Relaxed point defects in InSe (P-6m2)

Each is one defect in a periodic cell, named by the atoms that it adds and removes. Nearby atoms may have rearranged, and its site needn't be the most stable one. Unless it was free, the lattice is the bulk crystal's, which may come from another functional.

Te in place of one In atom (In27Se28Te, charge +3), relaxed in r2SCAN+rVV10:
56
Lattice="8.0379 6.961 0 -2.0095 10.4416 0 0 0 16.8363" pbc="T T T"
In 4.003 6.704 1.431
In 0.07 6.811 1.43
In 2.046 10.223 1.449
In 6.039 10.325 1.448
In 1.958 3.362 1.508
In 3.981 13.746 1.456
Te 6.041 17.262 1.492
Se 4.008 4.427 2.791
Se -0.051 4.525 2.785
Se 2.072 7.928 2.757
Se 6.112 7.871 2.807
Se 4.015 11.424 2.756
Se 6.061 15.033 2.797
Se -0.085 11.347 2.855
Se -0.023 7.137 5.739
Se 4.036 7.155 5.722
Se 1.996 10.634 5.725
Se -0.004 0.183 5.81
Se 1.997 3.638 5.752
Se 6.034 10.624 5.774
Se 4.028 14.087 5.754
In 2.009 5.989 6.974
In 6.012 5.972 7.009
In 0.014 9.457 7.008
In 4.015 9.474 7.014
In 2.005 12.947 7.025
In -0.004 2.514 7.054
In 6.028 12.949 7.055
In -0.007 2.625 9.837
In 5.914 5.913 9.783
In 2.012 5.98 9.767
In 0.118 9.394 9.784
In 4.038 9.467 9.804
In 1.994 12.921 9.813
In 6.017 12.957 9.839
Se 0.001 0.139 10.96
Se 2.026 3.681 11.094
Se 0.022 7.114 11.085
Se 3.99 7.136 11.069
Se 2.035 10.603 11.093
Se 6.007 10.635 11.125
Se 3.99 14.084 11.101
In 6.035 17.258 13.662
Se 5.834 8.063 14.088
Se 0.192 11.557 14.101
Se 5.999 14.698 14.055
Se 2.025 7.936 14.232
Se 3.978 4.432 14.253
Se 0.01 4.484 14.257
Se 4.018 11.43 14.318
In 1.955 3.312 15.547
In 4.034 6.742 15.478
In 0.001 6.845 15.472
In 1.995 10.233 15.5
In 6.063 10.28 15.502
In 3.993 13.789 15.506

Te in place of one In atom (In27Se28Te, charge +1), loosely relaxed in r2SCAN+rVV10:
56
Lattice="8.0379 6.961 0 -2.0095 10.4416 0 0 0 16.8363" pbc="T T T"
Te -0.043 0.77 0.462
In 3.951 6.805 1.368
In 2.046 10.317 1.36
In 2.046 3.545 1.505
In -0.068 6.992 1.544
In 5.928 10.577 1.504
In 4.111 13.971 1.563
Se 6.191 8.014 2.309
Se -0.23 11.431 2.322
Se -0.02 4.605 2.749
Se 2.083 8.062 2.724
Se 6.058 15.121 2.741
Se 4.049 4.615 2.828
Se 3.858 11.591 2.775
Se 0.007 0.061 5.801
Se 2.01 3.518 5.809
Se 0.013 7.012 5.805
Se 4.043 7.029 5.798
Se 1.995 10.493 5.8
Se 6.029 10.48 5.808
Se 4.023 13.964 5.82
In 0.003 2.37 7.075
In 2.026 5.859 7.058
In 6.042 5.857 7.052
In -0.005 9.335 7.059
In 4.014 9.346 7.078
In 2.011 12.812 7.082
In 6.043 12.815 7.068
In 2.038 5.849 9.849
In 5.945 5.797 9.832
In 0.097 9.283 9.841
In 0 2.487 9.861
In 4.038 9.339 9.866
In 1.992 12.792 9.862
In 6.028 12.82 9.853
Se 0 0.039 11.05
Se 0.019 6.987 11.123
Se 4.007 13.951 11.126
Se 2.022 3.537 11.157
Se 4.029 7.014 11.15
Se 2.026 10.481 11.161
Se 6.022 10.507 11.165
In 6.028 17.253 13.802
Se 4.039 4.509 14.144
Se 1.987 8.007 14.136
Se 6.001 14.724 14.104
Se 0.028 4.61 14.231
Se 4.029 11.568 14.201
Se 5.909 8.162 14.334
Se 0.139 11.621 14.265
In 3.936 6.776 15.433
In 2.122 10.277 15.439
In 2.002 3.532 15.567
In 0.036 6.945 15.58
In 6.059 10.56 15.569
In 3.946 13.854 15.601

Te in place of one In atom (In27Se28Te, charge -1), loosely relaxed in r2SCAN+rVV10:
56
Lattice="8.0379 6.961 0 -2.0095 10.4416 0 0 0 16.8363" pbc="T T T"
Te 7.456 6.595 1.294
In 0.077 6.882 1.348
In 6.023 10.617 1.291
In 3.956 7.009 1.367
In 4.026 13.976 1.419
In 2.073 3.292 1.504
In 1.891 10.453 1.503
Se 0.063 4.567 2.614
Se 4.033 4.716 2.645
Se 5.842 8.365 2.601
Se 4.003 11.597 2.605
Se 1.957 8.092 2.696
Se 6.149 14.664 2.808
Se 0.222 11.672 2.991
Se 2.008 3.511 5.74
Se 8.033 6.967 5.722
Se 6.028 10.445 5.742
Se 4.022 13.932 5.743
Se 0.011 6.967 5.75
Se 4.029 6.968 5.756
Se 2.036 10.427 5.753
In 0.007 2.33 6.995
In 2.014 5.817 7.028
In 6.04 5.815 7.014
In 0 9.299 7
In 4.033 9.284 7.035
In 2.005 12.77 6.981
In 6.032 12.772 6.999
In 0.013 2.342 9.786
In 2.015 5.824 9.809
In 6.034 5.822 9.799
In 0.003 9.307 9.789
In 4.033 9.3 9.817
In 2.013 12.78 9.768
In 6.033 12.787 9.785
Se 0.005 0.02 11.068
Se 2.023 3.489 11.062
Se -0.003 6.982 11.065
Se 4.026 6.97 11.08
Se 2.011 10.463 11.06
Se 6.049 10.468 11.066
Se 4.017 13.931 11.056
Se 1.98 8.137 14.143
Se 5.948 8.139 14.101
Se 6.011 15.011 14.132
Se 0.061 4.601 14.163
Se 3.999 4.614 14.214
Se -0.018 11.578 14.187
Se 3.939 11.576 14.18
In 7.952 6.938 15.349
In 0.009 6.94 15.409
In 3.98 6.97 15.432
In 6.018 10.468 15.366
In 2.019 3.425 15.545
In 1.956 10.411 15.537
In 4.011 13.897 15.478

Te in place of one In atom (In27Se28Te, charge -3), loosely relaxed in r2SCAN+rVV10:
56
Lattice="8.0379 6.961 0 -2.0095 10.4416 0 0 0 16.8363" pbc="T T T"
Te -1.955 10.296 0.512
In 2.002 3.263 1.515
In -0.2 7.097 1.502
In 4.211 7.084 1.516
In 1.811 10.545 1.532
In 4.197 14.065 1.535
In 6.044 10.274 1.561
Se 0.043 4.629 2.605
Se 4.028 4.681 2.579
Se 1.966 8.118 2.574
Se 4.006 11.619 2.584
Se 5.824 8.248 3.113
Se 0.158 11.706 3.113
Se 6.035 14.85 3.15
Se 2.017 3.508 5.729
Se 4.012 6.937 5.749
Se 0.031 6.959 5.738
Se -1.992 10.446 5.713
Se 2.037 10.43 5.734
Se 6.035 10.469 5.732
Se 4.007 13.911 5.748
In 0.01 2.334 6.972
In 2.011 5.805 7.041
In 6.044 5.81 6.981
In 0.015 9.287 6.984
In 4.038 9.27 6.987
In 1.993 12.763 6.993
In 6.047 12.783 6.988
In 0.026 2.371 9.76
In 2.021 5.815 9.806
In 6.024 5.804 9.766
In 0.045 9.281 9.771
In 4.068 9.278 9.775
In 1.995 12.753 9.781
In 6.053 12.803 9.776
Se 0.018 0.016 11.004
Se 6.057 10.478 11.048
Se 4.007 13.92 11.041
Se 2.023 3.492 11.085
Se 0.02 6.979 11.085
Se 4.04 6.96 11.072
Se 2.056 10.422 11.056
Se 5.853 8.25 13.945
Se 0.163 11.726 13.924
Se 6.022 14.882 13.882
Se 0.023 4.619 14.331
Se 4.059 4.672 14.352
Se 1.971 8.144 14.364
Se 4.03 11.611 14.356
In 8.034 6.966 14.749
In 2.026 3.396 15.564
In -0.122 7.028 15.554
In 4.116 7.044 15.569
In 6.044 10.361 15.592
In 1.904 10.531 15.576
In 4.147 14.011 15.58

Te in place of one In atom (In27Se28Te, charge -2, atomic moments summing to 0.6 μB), loosely relaxed in r2SCAN+rVV10:
56
Lattice="8.0379 6.961 0 -2.0095 10.4416 0 0 0 16.8363" pbc="T T T"
Te 5.713 17.077 0.71
In 4.085 7.023 1.432
In 6.018 10.357 1.439
In 2.028 3.264 1.509
In -0.133 7.008 1.514
In 1.843 10.498 1.521
In 4.168 14.031 1.501
Se 0.029 4.575 2.599
Se 4.028 4.666 2.593
Se 1.977 8.097 2.64
Se 4.003 11.57 2.591
Se 5.989 8.146 2.792
Se 0.151 11.663 3.038
Se 6.053 14.753 3.113
Se 2.012 3.509 5.728
Se 0.03 6.965 5.741
Se 4.029 6.959 5.746
Se 2.037 10.432 5.744
Se 6.034 10.45 5.727
Se -1.993 10.451 5.726
Se 4.001 13.918 5.753
In 0.012 2.336 6.985
In 2.019 5.81 7.024
In 6.046 5.815 6.996
In 0.015 9.294 6.996
In 4.037 9.282 7.009
In 1.988 12.765 6.996
In 6.04 12.777 6.975
In 0.02 2.365 9.774
In 2.024 5.819 9.795
In 6.023 5.815 9.78
In 0.025 9.297 9.782
In 4.049 9.29 9.795
In 1.993 12.768 9.782
In 6.042 12.797 9.764
Se 0.006 0.021 11.031
Se 4.01 13.925 11.037
Se 2.018 3.503 11.08
Se 0.01 6.974 11.059
Se 4.026 6.967 11.075
Se 2.036 10.441 11.063
Se 6.05 10.483 11.051
Se 5.809 8.223 13.935
Se 0.058 11.664 14.018
Se 5.993 14.919 13.99
Se 0.005 4.629 14.301
Se 4.019 4.633 14.303
Se 1.923 8.12 14.27
Se 3.956 11.582 14.278
In 7.927 6.982 14.897
In -0.105 7.002 15.548
In 4.023 7.011 15.493
In 5.99 10.384 15.487
In 2.001 3.405 15.555
In 1.893 10.463 15.55
In 4.065 13.937 15.554

Te in place of one In atom (In27Se28Te, atomic moments summing to 0.6 μB), relaxed in r2SCAN+rVV10:
56
Lattice="8.0379 6.961 0 -2.0095 10.4416 0 0 0 16.8363" pbc="T T T"
In 0.096 6.829 1.34
In 5.977 10.637 1.319
In 2.047 3.352 1.421
In 3.929 6.964 1.391
In 1.946 10.368 1.407
In 4.015 13.911 1.43
Te 7.566 6.666 1.477
Se 0.05 4.529 2.641
Se 5.806 8.375 2.628
Se 4.022 4.651 2.671
Se 1.953 8.071 2.709
Se 0.011 11.522 2.732
Se 3.919 11.579 2.661
Se 6.159 14.616 2.791
Se 2.011 3.497 5.738
Se 4.025 6.976 5.745
Se 8.027 6.972 5.722
Se 2.009 10.458 5.74
Se 6.03 10.461 5.737
Se 4.017 13.942 5.748
Se 0.011 6.975 5.752
In 0.002 2.335 6.998
In 2.018 5.819 7.016
In 6.033 5.825 7.017
In -0.007 9.309 7.003
In 4.022 9.304 7.005
In 2.009 12.783 7.007
In 6.03 12.785 7.005
In 0.008 2.345 9.789
In 2.018 5.827 9.802
In 6.037 5.832 9.801
In 0 9.316 9.792
In 4.023 9.309 9.792
In 2.016 12.788 9.792
In 6.032 12.788 9.789
Se 0.005 0.026 11.073
Se 2.016 3.499 11.065
Se 0.001 6.986 11.058
Se 4.027 6.987 11.068
Se 2.013 10.464 11.062
Se 6.035 10.463 11.059
Se 4.026 13.945 11.062
Se 0.038 4.611 14.139
Se 2.018 8.116 14.129
Se 4.027 4.629 14.181
Se 6.005 8.126 14.206
Se -0.003 11.584 14.198
Se 3.98 11.611 14.155
Se 6.027 15.068 14.22
In 0.04 6.936 15.406
In 3.99 6.952 15.448
In 8.027 6.976 15.445
In 6.02 10.497 15.391
In 2.029 3.471 15.474
In 2.011 10.41 15.459
In 4.006 13.913 15.483

Te in place of one In atom (In27Se28Te, charge +2, atomic moments summing to 0.6 μB), relaxed in r2SCAN+rVV10:
56
Lattice="8.0379 6.961 0 -2.0095 10.4416 0 0 0 16.8363" pbc="T T T"
Te -0.029 0.372 1.127
In 3.995 6.844 1.422
In 2.02 10.346 1.415
In 1.999 3.508 1.491
In -0.003 6.957 1.493
In 5.981 10.497 1.47
In 4.056 13.927 1.515
Se 2.073 8.067 2.74
Se 6.118 8.054 2.694
Se -0.129 11.494 2.699
Se 3.934 11.573 2.75
Se -0.034 4.616 2.755
Se 4.026 4.593 2.789
Se 6.064 15.095 2.759
Se 4.035 7.034 5.749
Se -0.008 0.066 5.8
Se 2.003 3.525 5.761
Se -0.014 7.023 5.755
Se 1.993 10.508 5.758
Se 6.024 10.502 5.774
Se 4.02 13.977 5.771
In -0.006 2.392 7.042
In 2.011 5.869 6.997
In 6.021 5.859 7.026
In -0.003 9.341 7.022
In 4.011 9.351 7.031
In 2.006 12.826 7.041
In 6.028 12.831 7.045
In -0.005 2.502 9.826
In 5.921 5.794 9.807
In 2.014 5.861 9.79
In 0.105 9.278 9.804
In 4.038 9.336 9.821
In 1.995 12.799 9.826
In 6.018 12.838 9.832
Se -0.001 0.042 10.986
Se 2.023 3.558 11.103
Se 0.015 6.994 11.099
Se 3.996 7.013 11.101
Se 2.035 10.481 11.11
Se 6.013 10.519 11.12
Se 3.995 13.957 11.112
In -1.989 10.382 13.722
Se 5.86 8.181 14.118
Se 0.203 11.669 14.092
Se 6.021 14.801 14.112
Se 4.017 4.547 14.232
Se 2.025 8.037 14.21
Se 0.023 4.603 14.254
Se 4.035 11.557 14.291
In 1.985 3.444 15.538
In 0.041 6.944 15.536
In 4.03 6.852 15.473
In 2.029 10.339 15.473
In 6.073 10.425 15.526
In 3.991 13.889 15.567
